Relaxed structures: Pd3Ta on amorphous ZrO2

The learned potential PET-MAD made the oxide and the electrode by melting and quenching. DFT then relaxed the atoms toward forces of 0.1 eV/Å.

A periodic stack of oxide and electrode (O84Pd59Ta19Zr42), relaxed in r2SCAN:
204
Lattice="10.5 0 0 0 10.5 0 0 0 26.1675" pbc="T T T"
Zr 2.562 8.273 0.037
Zr 2.628 2.904 0.164
Zr 10.219 0.584 0.306
Zr 8.017 3.237 0.518
Zr 0.037 6.001 0.474
O 3.875 4.375 0.683
O 1.337 9.809 0.715
O 4.128 6.891 0.842
O 6.453 9.995 1.067
O 3.816 1.533 1.186
O 1.354 4.374 1.196
O 6.794 7.379 1.222
O 3.774 9.409 1.32
O 1.214 1.813 1.434
O 9.204 4.642 1.531
O 6.501 4.696 1.535
O 1.534 7.049 1.468
O 6.588 2.062 1.648
O 9.186 9.742 1.786
O 9.135 1.854 1.901
Zr 2.866 5.62 2.078
O 9.623 7.031 2.118
Zr 5.186 8.278 2.245
Zr 2.53 0.3 2.268
Zr 7.643 0.38 2.542
Zr 7.877 6.1 2.604
Zr 0.314 2.982 2.926
Zr 5.98 3.461 3.188
O 4.188 4.696 3.406
O 3.522 7.265 3.423
Zr 10 8.538 3.391
O 1.244 9.592 3.488
O 6.105 6.94 3.596
O 6.216 9.575 3.588
O 4.508 2.171 3.757
O 1.218 4.634 3.761
O 1.887 1.945 3.924
O 7.588 4.518 3.94
O 3.688 10.129 3.868
O 6.945 1.659 4.201
O 8.479 7.397 4.276
O 8.684 9.971 4.36
O 9.901 2.068 4.663
O 0.866 7.393 4.873
Zr 2.557 8.671 4.926
Zr 5.053 0.639 4.967
Zr 4.726 6.242 5.008
Zr 3.423 3.406 5.095
Zr 6.965 8.398 5.176
O 5.482 4.205 5.404
O 4.582 8.267 5.571
Zr 8.317 1.09 5.679
Zr 0.889 5.465 5.655
O 3.011 5.458 5.734
O 9.451 4.925 5.811
Zr 1.073 1.434 5.859
Zr 7.473 4.742 6.129
O 6.553 6.585 6.105
O 2.072 10.207 6.109
O 6.674 10.326 6.113
O 4.019 1.816 6.23
O 1.628 3.34 6.175
O 9.923 0.481 6.848
O 7.568 2.687 6.852
Pd 9.672 5.297 7.978
Pd 0.851 7.473 8.02
Pd 1.899 9.969 8.416
Pd 7.127 10.4 8.39
Pd 6.126 7.625 8.547
Pd 4.682 2.098 8.593
Pd 4.498 4.813 8.639
Pd 1.978 2.204 8.744
Pd 1.8 4.876 8.691
Pd 3.428 7.422 8.72
Pd 8.791 8.011 8.65
Ta 9.723 10.376 8.698
Ta 7.186 2.55 8.784
Pd 9.839 2.638 8.844
Pd 7.181 5.117 8.939
Pd 4.557 9.913 8.882
Pd 10.331 6.193 10.339
Ta 1.394 8.39 10.364
Ta 3.047 0.771 10.63
Ta 5.191 6.239 10.577
Pd 8.266 0.983 10.71
Ta 6.741 9.077 10.673
Pd 0.449 0.944 10.805
Pd 5.584 0.991 10.935
Pd 3.311 3.409 10.893
Ta 0.768 3.733 10.866
Pd 5.919 3.719 10.927
Pd 8.585 3.727 10.942
Pd 2.557 6.125 10.963
Pd 7.794 6.773 11
Pd 3.998 8.644 11.208
Pd 9.516 9.037 11.184
Pd 1.768 9.84 12.582
Pd 9.815 5.059 12.882
Ta 7.274 5.171 12.949
Pd 0.571 7.385 12.883
Pd 2.068 2.052 12.977
Pd 9.93 2.388 13.035
Pd 4.625 5.093 13
Pd 7.066 10.173 12.99
Pd 1.922 4.804 13.137
Pd 4.669 2.433 13.216
Pd 7.305 2.546 13.184
Ta 3.076 7.359 13.243
Pd 5.738 7.625 13.168
Pd 4.381 10.235 13.322
Pd 8.444 7.679 13.516
Pd 9.664 10.257 13.568
Ta 0.393 3.711 15.146
Pd 2.45 9.193 15.126
Pd 6.109 1.082 15.154
Pd 3.243 3.887 15.185
Ta 5.992 3.899 15.211
Pd 0.871 0.89 15.283
Ta 8.699 1.656 15.341
Pd 9.435 5.931 15.339
Ta 10.42 8.472 15.343
Ta 3.503 1.26 15.394
Pd 4.362 6.446 15.425
Pd 1.662 6.323 15.474
Ta 5.057 8.966 15.505
Ta 6.962 6.537 15.58
Ta 7.791 9.322 15.591
Pd 7.922 4.056 16.836
Pd 2.043 2.568 17.166
Pd 4.826 2.777 17.245
Pd 9.79 10.244 17.312
Pd 8.804 7.66 17.372
Pd 4.716 0.075 17.515
Pd 9.974 2.431 17.474
Pd 0.239 5.057 17.452
Pd 7.402 1.271 17.571
Ta 2.886 5.108 17.606
Ta 2.02 10.18 17.603
Pd 5.509 5.461 17.695
Pd 6.216 8.162 17.678
Pd 0.912 7.841 17.831
Pd 3.536 7.856 17.807
O 7.753 7.507 19.325
O 2.383 0.312 19.419
O 2.511 4.616 19.578
Zr 2.225 2.322 19.847
O 10.379 6.917 19.779
O 5.484 10.24 19.87
O 0.264 2.804 20.023
O 7.769 1.115 20.106
O 5.495 5.436 20.067
Zr 7.476 9.382 20.151
Zr 0.379 5.065 20.326
O 8.861 4.678 20.42
Zr 3.707 9.332 20.386
Zr 7.27 6.041 20.641
O 3.973 2.422 20.89
Zr 3.708 5.908 20.856
Zr 8.848 2.622 21.043
Zr 5.804 1.393 21.194
O 9.215 9.27 21.174
O 6.867 3.16 21.369
O 6.665 7.965 21.428
Zr 0.357 8.103 21.366
O 1.943 9.349 21.445
O 1.717 6.446 21.485
O 4.191 7.712 21.565
O 0.567 4.113 22.22
O 4.317 10.253 22.211
O 6.981 10.353 22.223
O 9.727 1.294 22.43
O 2.002 1.744 22.499
O 3.313 4.858 22.509
O 7.155 5.611 22.663
O 10.076 6.654 22.666
Zr 5.659 8.794 23.042
O 5.418 2.12 23.059
Zr 3.558 2.912 23.117
O 8.718 3.376 23.115
Zr 8.937 10.048 23.168
O 0.283 9.216 23.299
Zr 2.042 10.32 23.304
Zr 1.391 5.584 23.438
Zr 6.744 3.648 23.489
O 7.872 8.319 23.716
Zr 0.084 2.712 23.793
Zr 8.601 6.243 23.993
O 5.004 4.425 24.39
O 1.956 3.678 24.474
O 3.116 9.12 24.483
O 10.222 5.04 24.726
O 0.89 0.95 24.754
O 5.906 7.307 24.84
O 5.936 9.964 24.771
O 3.724 1.783 24.905
O 1.634 6.732 25.113
O 7.484 4.831 25.245
O 6.766 2.313 25.272
O 8.777 10.233 25.273
O 9.593 2.47 25.625
O 9.003 7.202 25.762
Zr 7.397 8.655 25.79
Zr 5.518 5.582 25.912
Zr 5.408 1.023 25.964

A periodic stack of oxide and electrode (O84Pd59Ta19Zr42), relaxed in r2SCAN:
204
Lattice="10.5 0 0 0 10.5 0 0 0 26.6657" pbc="T T T"
O 10.3 7.821 0.011
Zr 3.878 9.952 0.136
Zr 7.609 1.314 0.387
Zr 3.381 2.824 0.645
O 6.689 9.977 0.812
O 7.185 3.328 0.979
O 9.876 4.46 1.091
O 5.807 6.127 1.125
O 4.606 8.328 1.08
O 2.064 9.759 1.158
O 9.461 1.969 1.317
O 1.536 2.124 1.321
Zr 9.385 6.389 1.269
O 2.305 6.765 1.502
O 7.874 7.842 1.518
O 4.334 1.046 1.587
O 3.753 4.279 2.005
O 10.201 9.993 2.007
Zr 4.1 6.545 2.211
Zr 8.112 9.557 2.448
Zr 1.475 8.329 2.508
O 7.461 1.132 2.571
Zr 8.454 3.432 2.621
Zr 0.662 1.254 2.891
O 10.315 7.241 2.923
O 8.431 5.494 2.999
Zr 5.404 0.717 3.353
O 3.275 7.999 3.53
O 10.158 2.87 3.611
O 6.397 9.39 3.597
O 5.452 2.674 3.84
O 2.329 2.162 3.898
Zr 3.588 3.826 4.005
O 4.813 5.644 4.133
O 1.334 9.666 4.101
O 2.154 5.135 4.428
O 8.869 8.964 4.425
Zr 9.093 6.683 4.56
O 7.88 3.376 4.66
O 3.885 0.234 4.767
O 0.244 1.126 5.297
Zr 3.215 8.903 5.344
O 6.449 0.738 5.378
O 7.284 7.064 5.449
O 9.898 5.129 5.574
Zr 7.079 9.292 5.584
Zr 9.776 3.021 5.655
O 0.374 7.525 5.695
Zr 6.314 2.672 5.779
Zr 0.064 9.611 5.85
Zr 2.426 1.549 5.891
O 4.027 2.929 5.887
Zr 5.264 6.418 5.918
O 5.166 8.501 5.886
Zr 1.399 5.7 6.125
O 3.197 6.87 6.236
O 1.266 3.386 6.288
O 1.995 10.023 6.571
O 8.71 10.083 6.712
O 6.01 4.651 6.821
O 8.329 2.166 6.852
Pd 6.36 8.068 8.03
Ta 8.548 0.779 8.241
Pd 4.172 2.398 8.154
Pd 1.339 3.836 8.438
Pd 9.153 7.489 8.369
Pd 5.902 0.414 8.597
Ta 5.822 4.563 8.749
Pd 8.55 4.867 8.731
Pd 0.499 0.721 8.865
Pd 4.083 6.747 8.989
Pd 1.211 6.603 9.115
Pd 3.142 0.049 9.31
Pd 7.267 2.613 9.732
Pd 7.884 9.331 9.893
Ta 10.01 3.289 10.027
Pd 3.514 4.309 9.991
Ta 5.009 8.959 10.013
Pd 6.75 6.462 10.159
Ta 10.402 8.777 10.177
Ta 4.474 1.842 10.669
Pd 1.908 2.281 10.745
Pd 9.443 6.368 10.851
Pd 2.682 8.035 11.012
Pd 9.405 0.952 11.068
Ta 1.275 5.167 11.22
Pd 6.632 0.623 11.433
Pd 5.773 4.009 11.59
Pd 1.425 10.307 11.648
Ta 4.501 6.243 11.68
Pd 8.396 3.77 11.952
Pd 6.198 8.3 12.077
Pd 4.128 10.146 12.341
Pd 0.345 7.903 12.646
Pd 8.63 9.375 12.644
Pd 3.118 3.748 12.728
Pd 0.333 2.823 12.838
Pd 7.386 6.1 12.991
Pd 5.229 2.053 13.413
Pd 10.116 5.386 13.426
Pd 2.426 6.253 13.436
Ta 8.146 1.478 13.461
Ta 2.53 1.445 13.563
Pd 0.182 0.329 14.001
Ta 2.349 8.915 13.975
Pd 6.297 10.102 14.026
Pd 4.917 5.067 14.142
Pd 4.642 7.769 14.261
Pd 7.247 3.777 14.496
Ta 8.789 7.644 14.52
Ta 1.41 4.289 15.144
Pd 9.628 2.719 15.264
Pd 0.702 7.204 15.308
Pd 3.9 0.137 15.436
Pd 8.579 10.136 15.471
Pd 6.672 6.383 15.632
Ta 4.066 3 15.682
Pd 6.448 1.582 15.975
Pd 1.641 1.686 16.044
Pd 9.257 5.287 16.024
Ta 6.091 8.909 16.25
Ta 0.641 9.545 16.321
Ta 3.906 5.699 16.62
Pd 3.116 8.229 16.589
Ta 6.399 4.073 17.041
Pd 8.466 7.816 17.067
Pd 1.31 5.847 17.42
Pd 9.86 1.109 17.457
Pd 2.562 3.542 17.815
Ta 10.194 3.569 17.755
Pd 7.488 10.361 17.943
Pd 4.801 10.007 18.03
Pd 5.69 7.234 18.141
Pd 2.129 10.409 18.115
Pd 4.881 2.282 18.249
Pd 7.75 2.517 18.487
Pd 8.112 5.276 18.456
Pd 10.095 9.232 18.587
Pd 4.712 4.916 18.962
O 0.503 3.382 19.55
O 1.828 6.414 19.68
O 3.144 9.366 20.033
O 9.37 6.004 20.26
O 7.584 8.083 20.362
Zr 7.602 10.007 20.538
O 8.195 1.614 20.616
Zr 0.555 5.165 20.566
O 4.702 2.086 20.738
Zr 3.258 7.374 20.661
O 9.911 10.14 20.685
Zr 10.279 1.826 20.976
Zr 6.62 2.866 21.188
O 2.109 1.764 21.331
O 4.158 5.544 21.314
O 5.748 10.137 21.339
Zr 3.757 0.214 21.358
Zr 8.047 6.627 21.611
Zr 3.307 3.481 21.661
O 7.066 4.749 21.79
O 9.721 3.524 21.875
O 1.671 7.72 22.008
O 1.669 4.705 22.186
Zr 0.206 9.297 22.29
O 4.121 8.455 22.471
O 9.449 7.785 22.57
O 6.36 7.274 22.715
O 5.024 3.537 22.75
O 2.109 10.038 22.822
O 7.794 9.979 22.752
O 10.251 0.977 22.895
O 7.326 2.182 22.999
O 4.393 0.725 23.34
Zr 5.455 5.593 23.35
Zr 5.948 9.175 23.383
Zr 8.651 3.789 23.644
O 8.639 5.785 23.576
O 2.775 2.99 23.696
Zr 2.648 8.003 23.868
O 3.486 6.079 23.968
Zr 2.262 1.064 24.158
Zr 8.69 0.487 24.258
Zr 1.785 4.865 24.319
Zr 5.357 2.268 24.402
O 10.211 9.35 24.392
O 6.707 4.149 24.476
O 1.009 6.787 24.453
O 10.438 4.138 24.696
Zr 9.322 7.346 24.699
O 7.58 8.508 24.912
O 6.657 0.955 25.19
O 5.719 6.399 25.232
O 4.956 9.044 25.21
O 8.81 2.397 25.331
O 2.315 9.451 25.356
O 0.808 1.19 25.549
O 3.658 1.307 25.72
O 4.89 3.493 26.052
O 2.035 3.894 26.157
O 8.194 6.139 26.233
O 8.978 10.493 26.28
Zr 6.463 4.832 26.417
Zr 0.097 2.995 26.509
Zr 0.391 9.788 26.456
Zr 6.392 7.94 26.596

A periodic stack of oxide and electrode (O84Pd59Ta19Zr42), relaxed in r2SCAN:
204
Lattice="10.5 0 0 0 10.5 0 0 0 26.5409" pbc="T T T"
Zr 6.292 6.322 0.005
O 8.233 4.883 0.075
Zr 7.838 9.632 0.077
Zr 1.429 5.834 0.228
Zr 3.473 8.767 0.227
O 0.111 1.06 0.358
Zr 7.345 2.863 0.37
O 5.52 1.9 0.721
Zr 1.569 2.489 0.682
O 4.626 7.075 0.851
O 5.895 4.498 0.959
O 8.001 0.987 1.05
O 2.149 7.433 1.381
O 7.648 6.972 1.521
O 6.364 9.392 1.486
O 1.883 4.357 1.626
O 10.381 6.332 1.622
O 3.202 1.561 1.727
Zr 4.271 3.647 1.825
O 9.117 9.28 1.855
Zr 9.669 0.852 2.236
O 8.438 3.214 2.197
Zr 8.707 5.303 2.167
Zr 5.232 0.491 2.308
O 3.782 9.415 2.297
O 0.784 2.122 2.588
Zr 0.412 8.047 2.634
O 0.835 10.025 2.905
O 3.776 5.308 2.967
Zr 3.849 7.287 3.011
Zr 7.421 8.482 3.045
O 5.441 2.59 3.091
O 5.848 7.244 3.343
Zr 2.26 0.901 3.491
O 10.098 4.546 3.702
O 6.744 10.416 3.652
Zr 1.629 4.679 3.831
O 7.465 5.098 3.877
O 1.746 6.998 3.886
O 2.904 3.078 3.98
O 9.383 7.695 3.979
O 9.182 1.325 4.188
O 4.143 0.719 4.325
Zr 8.392 3.277 4.435
Zr 4.75 2.848 5.085
Zr 6.198 6.251 5.174
O 4.215 7.04 5.194
O 7.174 8.394 5.204
O 1.562 1.095 5.42
O 6.809 2.145 5.394
O 2.546 9.114 5.404
Zr 6.976 0.1 5.641
O 5.309 4.607 5.733
O 1.942 5.204 5.733
O 9.572 3.105 6.03
Zr 2.403 7.194 6.014
Zr 10.226 1.221 6.098
Zr 8.98 7.846 6.052
O 8.946 10.048 6.166
Zr 3.379 0.112 6.397
O 7.923 6.195 6.36
O 5.329 10.052 6.524
O 3.922 2.088 6.724
O 0.465 7.974 6.862
Pd 2.596 4.331 7.753
Pd 9.777 3.197 8.292
Pd 8.705 0.615 8.455
Pd 8.228 5.719 8.484
Pd 0.964 0.765 8.601
Pd 5.769 9.389 8.571
Pd 0.462 5.655 8.708
Pd 5.49 6.223 8.742
Ta 0.656 8.542 8.724
Pd 8.52 8.485 8.735
Pd 3.501 1.941 8.915
Pd 3.073 9.623 8.943
Pd 2.827 6.975 8.971
Pd 6.261 1.587 9.283
Ta 1.407 3.23 9.736
Pd 3.654 4.748 10.224
Ta 8.521 2.333 10.321
Pd 6.623 4.253 10.453
Ta 7.225 7.022 10.457
Pd 4.784 7.986 10.704
Pd 7.316 9.826 10.71
Ta 4.795 0.042 10.792
Pd 10.076 0.031 10.851
Pd 9.267 5.05 10.89
Ta 1.292 6.053 11.055
Pd 9.718 7.805 11.123
Pd 1.908 8.707 11.206
Pd 2.317 1.083 11.325
Pd 4.698 2.562 11.399
Pd 0.053 2.566 11.861
Pd 6.977 1.564 12.416
Ta 2.653 3.749 12.481
Pd 3.485 6.611 12.476
Ta 7.785 4.156 12.824
Pd 6.363 6.678 12.801
Pd 5.632 9.39 13.017
Pd 8.535 9.609 13.006
Ta 0.548 10.119 13.193
Pd 0.17 4.745 13.314
Pd 4.981 4.475 13.372
Pd 1.048 7.486 13.415
Ta 8.939 6.82 13.46
Pd 3.028 9.595 13.672
Pd 1.85 1.775 13.989
Pd 4.625 1.352 14.064
Pd 9.252 1.889 14.078
Pd 2.606 5.286 14.701
Ta 7.121 0.409 14.806
Pd 6.619 2.989 14.908
Ta 4.43 7.261 14.875
Pd 7.193 8.27 15.023
Pd 9.88 8.687 15.186
Pd 8.826 4.415 15.311
Pd 6.484 5.684 15.418
Ta 3.986 3.423 15.717
Pd 0.346 6.208 15.714
Ta 0.678 3.358 15.752
Pd 4.899 9.616 15.8
Pd 0.317 0.545 15.893
Ta 1.987 8.396 15.884
Ta 2.883 0.83 16.258
Pd 8.433 1.694 16.78
Ta 8.557 6.799 16.796
Pd 5.71 1.536 16.953
Pd 4.713 5.212 17.405
Pd 6.002 7.647 17.399
Pd 2.031 4.802 17.483
Ta 7.037 3.962 17.58
Pd 9.414 9.367 17.682
Pd 9.716 4.429 17.816
Pd 3.239 7.5 17.821
Ta 7.038 9.914 17.758
Pd 1.208 2.138 17.932
Pd 1.536 9.781 18.049
Pd 0.362 7.105 18.22
Pd 3.789 2.788 18.256
Pd 4.233 10.199 18.356
Pd 7.693 6.228 19.027
O 7.041 3.256 19.426
O 7.136 0.071 19.551
Zr 5.719 1.676 19.884
O 4.404 6.772 19.943
Zr 3.917 4.912 20.43
O 2.023 4.991 20.446
O 0.47 7.311 20.366
O 4.114 2.789 20.653
O 6.987 8.129 20.702
O 4.659 0.1 20.756
Zr 4.903 8.485 20.766
O 10.15 10.177 20.817
O 10.119 3.455 20.913
O 8.762 5.66 21.131
Zr 8.056 3.655 21.191
Zr 8.208 9.822 21.22
O 1.934 0.356 21.404
Zr 0.353 5.494 21.38
O 8.509 1.536 21.52
Zr 1.141 8.835 21.511
O 6.321 5.095 21.626
Zr 0.152 1.572 21.701
O 3.139 8.35 21.831
Zr 3.483 1.413 22.124
O 6.268 2.412 22.068
Zr 7.382 6.781 22.299
O 8.987 8.244 22.375
O 1.788 2.562 22.53
O 3.858 5.229 22.534
O 5.498 7.819 22.739
O 1.159 6.96 22.828
O 7.037 10.21 22.791
O 8.035 3.769 23.258
Zr 5.624 4.102 23.364
O 0.336 4.541 23.355
Zr 3.268 6.952 23.415
O 0.797 9.355 23.476
O 9.922 1.206 23.579
O 4.372 0.428 23.669
Zr 7.757 1.622 23.666
O 3.926 2.958 23.722
O 8.525 6.314 23.925
Zr 10.034 7.771 24.134
Zr 2.029 3.721 24.241
Zr 5.644 9.401 24.258
O 5.918 5.589 24.639
Zr 9.322 4.555 24.819
O 3.989 8.136 24.828
O 6.172 2.718 24.878
O 2.55 5.681 24.97
Zr 0.607 0.15 25.101
O 7.022 0.293 25.162
O 2.08 1.656 25.195
O 8.677 2.632 25.397
O 9.489 9.256 25.411
Zr 4.412 1.733 25.47
O 10.455 6.382 25.528
O 6.745 8.189 25.554
O 0.674 3.9 25.893
O 1.723 9.322 26.067
O 4.575 10.3 26.142
O 3.424 3.353 26.379

A periodic stack of oxide and electrode (O84Pd59Ta19Zr42), relaxed in r2SCAN:
204
Lattice="10.5 0 0 0 10.5 0 0 0 26.8843" pbc="T T T"
O 5.021 2.678 0.084
Zr 7.41 5.913 0.288
Zr 9.224 9.309 0.435
O 2.975 0.663 0.496
Zr 10.305 4.244 0.547
Zr 4.254 7.562 0.459
O 5.315 9.35 0.622
O 8.932 2.581 0.74
O 1.538 2.948 0.781
O 2.414 8.473 1.057
O 0.417 0.206 1.213
Zr 6.883 2.385 1.251
O 1.203 5.374 1.34
O 7.765 8.131 1.27
O 5.761 6.534 1.44
O 10.302 8.108 1.628
O 6.745 4.334 1.652
O 3.626 4.168 1.808
O 8.299 0.047 1.869
O 8.848 5.636 1.912
O 5.599 1.115 2.127
Zr 2.386 10.114 2.201
Zr 1.523 7 2.384
Zr 6.439 9.633 2.373
Zr 9.828 1.454 2.575
O 3.676 7.033 2.587
O 10.291 3.488 2.733
Zr 4.962 5.276 2.823
Zr 2.008 3.536 2.995
Zr 8.812 7.481 3.098
O 7.906 2.278 3.187
O 4.25 9.782 3.242
O 1.565 1.357 3.252
Zr 8.253 4.317 3.437
O 6.797 8.155 3.688
O 0.143 6.896 3.824
O 1.828 8.839 3.794
O 2.124 5.321 3.876
O 3.911 3.042 4.05
O 6.298 4.308 4.048
O 6.699 0.156 4.32
Zr 4.746 1.211 4.331
O 8.286 6.022 4.538
O 9.793 1.082 4.554
Zr 3.871 7.951 4.618
O 4.656 6.042 4.747
O 9.098 8.681 4.789
O 1.3 3.267 5.21
O 3.198 0.71 5.426
Zr 1.295 1.228 5.407
Zr 7.885 1.589 5.366
O 8.659 3.581 5.474
Zr 0.515 8.159 5.469
O 5.887 2.213 5.747
Zr 7.15 8.958 5.666
Zr 5.135 4.198 5.786
O 2.379 7.246 5.825
O 5.148 8.79 5.839
Zr 1.757 5.17 5.897
O 0.763 9.975 6.296
O 10.496 6.221 6.354
Zr 8.571 5.372 6.465
O 7.866 0.08 6.646
O 3.39 4.495 6.775
O 6.598 4.959 6.804
O 7.693 7.393 7.019
Pd 1.085 10.354 8.427
Pd 3.845 10.185 8.614
Pd 5.725 2.111 8.939
Pd 8.526 2.556 8.943
Pd 0.742 2.815 8.905
Pd 3.371 3.706 8.862
Pd 6.186 4.85 8.932
Ta 7.385 7.307 8.894
Pd 9.023 10.387 8.963
Pd 4.853 7.537 9.083
Pd 6.428 9.912 9.073
Pd 8.994 5.137 9.24
Pd 2.141 7.97 9.23
Pd 9.99 7.657 9.286
Pd 1.191 5.425 9.421
Ta 2.482 1.279 9.91
Ta 7.416 1.201 10.771
Ta 4.966 3.698 10.932
Pd 3.559 5.931 10.878
Ta 0.366 9.596 10.938
Pd 8.301 8.801 11.039
Pd 10.062 1.555 11.102
Pd 6.325 6.235 11.236
Pd 4.728 1.016 11.302
Pd 7.641 3.829 11.282
Ta 5.65 8.787 11.259
Pd 3.107 9.293 11.298
Pd 2.365 3.401 11.367
Pd 10.342 4.216 11.601
Ta 8.965 6.322 11.622
Pd 1.062 7.167 11.649
Pd 2.263 0.898 12.656
Pd 7.62 10.463 13.042
Pd 6.175 2.341 13.138
Ta 8.829 2.697 13.345
Pd 5.027 4.868 13.269
Pd 2.403 5.308 13.333
Pd 4.157 7.512 13.258
Pd 6.995 7.796 13.395
Ta 9.61 8.543 13.514
Pd 10.274 0.529 13.624
Ta 4.878 10.193 13.627
Ta 1.997 8.885 13.66
Ta 3.569 2.783 13.807
Pd 0.886 3.079 13.838
Pd 10.357 5.968 13.763
Pd 7.682 5.041 13.905
Pd 6.64 0.66 15.412
Pd 5.514 6.382 15.46
Ta 2.802 6.121 15.614
Pd 8.618 7.225 15.572
Pd 1.468 0.047 15.737
Pd 0.774 7.881 15.723
Pd 3.974 0.92 15.777
Pd 7.776 2.956 15.808
Pd 5.098 3.443 15.781
Pd 3.716 8.602 15.831
Pd 9.143 9.897 15.843
Pd 10.139 4.514 15.877
Ta 6.475 8.76 16.022
Ta 10.137 1.888 16.15
Pd 2.198 3.035 16.163
Ta 7.602 5.339 16.833
Pd 3.829 4.885 17.707
Pd 9.994 6.481 17.758
Pd 5.983 1.179 17.923
Pd 2.296 7.175 17.934
Ta 1.178 4.547 18.011
Pd 8.104 8.497 18.089
Ta 0.265 9.357 18.142
Pd 2.953 10.221 18.12
Ta 3.784 2.356 18.243
Pd 9.177 3.516 18.218
Pd 5.869 6.523 18.213
Pd 5.439 9.116 18.241
Pd 8.878 0.754 18.261
Pd 1.059 1.613 18.344
Pd 6.303 3.746 18.358
O 1.219 4.579 19.943
O 0.414 8.705 19.858
O 3.697 2.587 20.206
O 8.817 5.289 20.176
O 4.926 9.141 20.496
Zr 6.934 5.59 20.573
Zr 4.034 0.48 20.732
Zr 3.174 4.702 20.657
O 2.645 6.929 20.715
O 8.354 0.383 20.928
O 4.861 5.634 20.91
Zr 10.303 1.048 20.981
O 9.039 2.741 21.065
Zr 6.928 9.475 21.191
Zr 10.171 4.441 21.285
O 6.733 7.403 21.437
O 5.883 0.851 21.566
Zr 4.445 7.501 21.674
Zr 1.085 7.992 21.756
O 0.907 2.477 22.007
O 6.789 4.095 22.025
O 0.017 6.375 22.001
O 2.867 10.16 22.046
Zr 7.448 2.076 22.127
O 0.168 9.939 22.166
O 2.656 4.541 22.603
O 7.981 9.166 22.981
O 2.804 7.676 23.06
O 5.291 8.893 23.093
O 9.946 4.289 23.355
O 5.19 6.355 23.425
O 8.919 1.266 23.515
Zr 1.329 3.457 23.782
O 7.893 6.125 23.811
O 0.257 8.01 23.862
O 6.859 2.591 24.023
Zr 3.213 9.594 24.029
Zr 9.697 9.792 24.024
Zr 6.34 4.588 24.12
Zr 6.779 7.832 24.072
Zr 9.958 6.184 24.262
Zr 3.353 6.173 24.516
O 1.419 5.366 24.744
O 4.48 0.388 24.767
O 1.477 10.412 24.789
O 4.451 4.39 24.863
O 2.452 2.54 25.226
Zr 8.418 2.166 25.356
O 3.663 8.086 25.393
O 8.598 8.554 25.435
O 10.43 2.929 25.569
O 9.654 0.406 25.869
O 7.381 4.177 25.904
O 6.225 6.923 25.858
O 9.473 5.746 26.24
Zr 1.137 1.238 26.317
O 7.003 1.123 26.454
Zr 4.901 0.667 26.607
O 3.43 5.847 26.59
Zr 3.407 3.772 26.671
